Relaxed point defects in Cs4BeAsTi3Ga3O16 (P1)

Each is one defect in a periodic cell, named by the atoms that it adds and removes. Nearby atoms may have rearranged, and its site needn't be the most stable one. Unless it was free, the lattice is the bulk crystal's, which may come from another functional.

One O vacancy (As3Be3Cs12Ga9O47Ti9), relaxed in r2SCAN:
83
Lattice="-9.2935 -5.6846 0.0026 9.2334 0.0391 -9.4781 18.624 -5.5984 0.014" pbc="T T T"
O 11.621 -5.707 -9.184
O 20.879 -5.733 -9.044
O 7.393 -5.964 -8.908
O 16.666 -5.906 -8.928
O 25.998 -5.888 -8.918
O 2.039 -5.805 -8.848
Ga 16.911 -9.778 -8.564
Ga 7.671 -4.175 -8.586
Ga 16.955 -4.115 -8.617
Ti 11.2 -4.078 -8.476
Ti 20.485 -4.043 -8.459
Ti 1.735 -4.093 -8.369
O 18.708 -3.885 -8.178
O 9.429 -3.955 -8.15
O 18.613 -9.478 -7.971
Cs 4.643 -7.055 -7.704
Cs 13.905 -6.831 -7.528
Cs 23.199 -6.75 -7.358
O 15.733 -9.283 -7.28
O 6.642 -3.592 -7.197
O 15.901 -3.587 -7.234
O 11.994 -9.413 -6.912
O 12.056 -3.854 -6.936
O 2.632 -3.743 -6.845
Cs 9.448 -6.983 -6.499
Cs 18.748 -6.789 -6.514
Cs 9.272 -1.368 -6.515
Be 3.23 -4.489 -5.664
Ti 15.618 -9.616 -5.494
Ti 6.363 -4.007 -5.459
Ti 15.691 -3.97 -5.47
Be 12.423 -4.054 -5.391
Be 12.356 -9.627 -5.339
O 13.927 -9.656 -5.075
O -2.232 -5.612 -5.068
O 4.624 -4.222 -5.139
O 13.98 -4.095 -5.101
O 2.406 -5.707 -5.023
O 7.257 -5.526 -5.001
O 16.544 -5.517 -5.024
O 11.676 -5.471 -4.784
O 20.94 -5.284 -4.715
O 16.535 -8.379 -4.465
O 11.645 -8.234 -4.461
O 4.743 -7.007 -4.489
O 11.693 -2.743 -4.46
O 7.254 -8.406 -4.415
O 14.013 -6.881 -4.401
O 7.055 -2.739 -4.351
O 4.498 -1.3 -4.248
As 3.113 -6.954 -4.1
Ga 6.517 -6.822 -3.961
As 12.381 -6.795 -4.01
Ga 15.811 -6.797 -3.964
As 2.79 -1.131 -3.888
Ga 6.285 -1.128 -3.933
Cs 0.072 -4.2 -3
Cs 9.408 -4.136 -2.964
Cs 9.477 -9.79 -2.894
O 2.953 -6.543 -2.46
O 12.303 -6.555 -2.319
O -2.62 -6.378 -2.198
O 6.629 -6.42 -2.198
O 15.98 -6.418 -2.2
O 2.904 -0.562 -2.192
Cs 14.045 -9.505 -1.956
Cs 4.742 -3.943 -1.979
Cs 14.097 -3.987 -1.927
O 0.18 -6.916 -1.464
O 9.462 -6.838 -1.442
O 0.152 -1.325 -1.426
Ti -1.553 -7.023 -0.898
Ga 1.923 -6.993 -0.935
Ti 7.738 -7 -0.883
Ga 11.19 -6.962 -0.862
Ti 17.054 -7.005 -0.864
Ga 1.885 -1.252 -0.826
O 7.373 -8.743 -0.55
O 7.308 -3.074 -0.572
O -1.968 -3.148 -0.545
O 2.476 -8.601 -0.311
O 11.614 -8.622 -0.25
O 2.495 -2.875 -0.245
